Relaxed structures: F-43m LiZnP(110) on P4/nmm Bi2OS2(001)

2 cells of LiZnP(110) on 3 of Bi2OS2(001), with [1-10] along [100]; the film is strained by +4.2% and −1.8% in the plane and −0.6% along its normal. The learned potential PET-MAD placed the film on the substrate, for up to three pairs of terminations. DFT then relaxed up to 6 Å on each side of the interface, with the rest of the substrate held and the rest of the film rigid, and the same atoms of each slab alone.

The interface (24 Bi, 22 Li, 12 O, 22 P, 24 S and 22 Zn atoms), relaxed in r2SCAN+rVV10:
126
Lattice="3.9508 0 0 0 11.8525 0 0 0 61.44" pbc="T T F"
S 0.004 1.98 6.968
S 0.004 5.93 6.968
S 0.004 9.881 6.968
Bi 1.967 0.002 7.312
Bi 1.967 3.952 7.312
Bi 1.967 7.903 7.312
S 1.976 0.002 9.797
S 1.976 3.952 9.797
S 1.976 7.903 9.797
Bi 0 1.975 11.132
Bi 0 5.926 11.132
Bi 0 9.877 11.132
O 0 0 12.387
O 1.975 1.975 12.387
O 0 3.951 12.387
O 1.975 5.926 12.387
O 0 7.902 12.387
O 1.975 9.877 12.387
Bi 1.975 0 13.642
Bi 1.975 3.951 13.642
Bi 1.975 7.902 13.642
S 0 1.975 14.993
S 0 5.926 14.993
S 0 9.877 14.993
Bi 0 1.975 17.497
Bi 0 5.926 17.497
Bi 0 9.877 17.497
S 1.975 0 17.858
S 1.975 3.951 17.858
S 1.975 7.902 17.858
S 0 1.975 20.835
S 0 5.926 20.835
S 0 9.877 20.835
Bi 1.975 0 21.197
Bi 1.975 3.951 21.197
Bi 1.975 7.902 21.197
S 1.975 0 23.7
S 1.975 3.951 23.7
S 1.975 7.902 23.7
Bi 0 1.975 25.052
Bi 0 5.926 25.052
Bi 0 9.877 25.052
O 0 0 26.307
O 1.975 1.975 26.307
O 0 3.951 26.307
O 1.975 5.926 26.307
O 0 7.902 26.307
O 1.975 9.877 26.307
Bi 1.975 0 27.562
Bi 1.975 3.951 27.562
Bi 1.975 7.902 27.562
S 3.95 1.962 28.945
S 3.949 5.885 28.925
S 3.949 9.896 28.866
Bi 3.945 9.841 31.319
Bi 3.944 1.93 31.508
Bi 3.945 5.926 31.471
S 1.968 7.84 31.503
S 1.968 11.669 31.816
S 1.967 3.844 32.102
Li 1.965 8.226 33.986
Li 1.965 2.699 34.296
P 3.94 1.131 34.501
P 3.94 6.748 34.46
Zn 1.964 11.716 34.517
Zn 1.964 5.576 34.814
P 1.964 9.845 36.178
Zn 3.939 8.382 36.272
Li 3.939 11.346 36.361
Zn 3.939 2.466 36.457
P 1.964 3.913 36.498
Li 3.939 5.373 36.536
Li 1.963 8.465 38.307
P 3.939 0.94 38.404
Li 1.963 2.424 38.432
Zn 1.963 5.484 38.431
P 3.939 6.954 38.398
Zn 1.963 11.335 38.356
Zn 3.939 2.46 40.383
P 1.963 3.942 40.385
Li 3.938 5.43 40.384
Zn 3.939 8.386 40.383
P 1.963 9.868 40.385
Li 3.938 11.356 40.384
P 3.939 0.979 42.385
Li 1.963 2.467 42.383
Zn 1.963 5.423 42.383
P 3.939 6.905 42.385
Li 1.963 8.393 42.383
Zn 1.963 11.349 42.383
Zn 3.939 2.46 44.382
P 1.963 3.942 44.385
Li 3.938 5.43 44.383
Zn 3.939 8.386 44.382
P 1.963 9.868 44.385
Li 3.938 11.356 44.383
P 3.939 0.979 46.384
Li 1.963 2.467 46.383
Zn 1.963 5.423 46.382
P 3.939 6.905 46.384
Li 1.963 8.393 46.383
Zn 1.963 11.349 46.382
Zn 3.939 2.46 48.382
P 1.963 3.942 48.384
Li 3.938 5.43 48.382
Zn 3.939 8.386 48.382
P 1.963 9.868 48.384
Li 3.938 11.356 48.382
P 3.939 0.989 50.353
Li 1.964 2.481 50.377
Zn 1.963 5.439 50.36
P 3.939 6.915 50.353
Li 1.964 8.407 50.377
Zn 1.963 11.365 50.36
Li 3.939 5.364 52.279
Li 3.939 11.29 52.279
Zn 3.94 2.411 52.397
P 1.964 3.901 52.412
Zn 3.94 8.337 52.397
P 1.964 9.827 52.412
Zn 1.964 5.758 53.938
Zn 1.964 11.684 53.938
P 3.938 0.969 54.351
P 3.938 6.895 54.351
Li 1.962 2.463 54.538
Li 1.962 8.39 54.538

The strained slab of F-43m LiZnP(110) alone (22 Li, 22 P and 22 Zn atoms), relaxed in r2SCAN+rVV10:
66
Lattice="3.9508 0 0 0 11.8525 0 0 0 33.6" pbc="T T F"
Li 1.955 2.462 6.598
Li 1.955 8.389 6.598
P 3.931 0.945 6.804
P 3.931 6.872 6.804
Zn 1.955 5.74 7.242
Zn 1.955 11.666 7.242
Zn 3.931 2.393 8.757
P 1.956 3.882 8.764
Zn 3.931 8.319 8.757
P 1.956 9.808 8.764
Li 3.931 5.359 8.881
Li 3.931 11.286 8.881
P 3.931 0.957 10.822
Li 1.956 2.462 10.791
Zn 1.955 5.414 10.822
P 3.931 6.883 10.822
Li 1.956 8.389 10.791
Zn 1.955 11.341 10.822
Zn 3.931 2.434 12.799
P 1.956 3.916 12.802
Li 3.93 5.404 12.8
Zn 3.931 8.36 12.799
P 1.956 9.842 12.802
Li 3.93 11.33 12.8
P 3.931 0.953 14.801
Li 1.955 2.441 14.8
Zn 1.956 5.397 14.799
P 3.931 6.879 14.801
Li 1.955 8.367 14.8
Zn 1.956 11.323 14.799
Zn 3.931 2.434 16.799
P 1.956 3.916 16.801
Li 3.93 5.404 16.799
Zn 3.931 8.36 16.799
P 1.956 9.842 16.801
Li 3.93 11.33 16.799
P 3.931 0.953 18.8
Li 1.955 2.441 18.799
Zn 1.956 5.397 18.798
P 3.931 6.879 18.8
Li 1.955 8.367 18.799
Zn 1.956 11.323 18.798
Zn 3.931 2.434 20.798
P 1.956 3.916 20.8
Li 3.93 5.404 20.799
Zn 3.931 8.36 20.798
P 1.956 9.842 20.8
Li 3.93 11.33 20.799
P 3.931 0.962 22.769
Li 1.956 2.454 22.793
Zn 1.955 5.413 22.776
P 3.931 6.889 22.769
Li 1.956 8.381 22.793
Zn 1.955 11.339 22.776
Li 3.931 5.338 24.695
Li 3.931 11.264 24.695
Zn 3.932 2.385 24.813
P 1.956 3.875 24.828
Zn 3.932 8.311 24.813
P 1.956 9.801 24.828
Zn 1.956 5.732 26.354
Zn 1.956 11.658 26.354
P 3.93 0.943 26.767
P 3.93 6.869 26.767
Li 1.954 2.437 26.954
Li 1.954 8.363 26.954
